Relaxed crystal structures

CaBe2Te3 (Cc), relaxed in HSE06:
{"group": "Cc", "cell": {"a": 7.273, "b": 13.179, "c": 7.042, "beta": 109.45}, "sites": [["Ca", "4a", 0, -0.0697, 0], ["Be", "4a", 0.0434, 0.4109, 0.807], ["Be", "4a", 0.5866, 0.2281, 0.8158], ["Te", "4a", 0.1549, 0.431, 0.1799], ["Te", "4a", 0.2144, 0.2672, 0.6916], ["Te", "4a", 0.2043, 0.1241, 0.1837]]}

CaBe2Te3 (Imm2), relaxed in HSE06:
{"group": "Imm2", "cell": {"a": 12.911, "b": 4.171, "c": 6.266}, "sites": [["Ca", "2a", 0, 0, 0], ["Be", "4c", 0.3258, 0, 0.0051], ["Te", "2b", 0, 0.5, 0.3463], ["Te", "4c", 0.1957, 0, 0.7186]]}

CaBe2Se3 (Cc), relaxed in HSE06:
{"group": "Cc", "cell": {"a": 6.781, "b": 12.521, "c": 6.192, "beta": 109.55}, "sites": [["Ca", "4a", 0, 0.0905, 0], ["Be", "4a", 0.0041, 0.416, 0.8511], ["Be", "4a", 0.4569, 0.2338, 0.8445], ["Se", "4a", 0.3401, 0.3794, -0.0235], ["Se", "4a", 0.31, 0.2124, 0.458], ["Se", "4a", 0.412, 0.074, -0.0249]]}
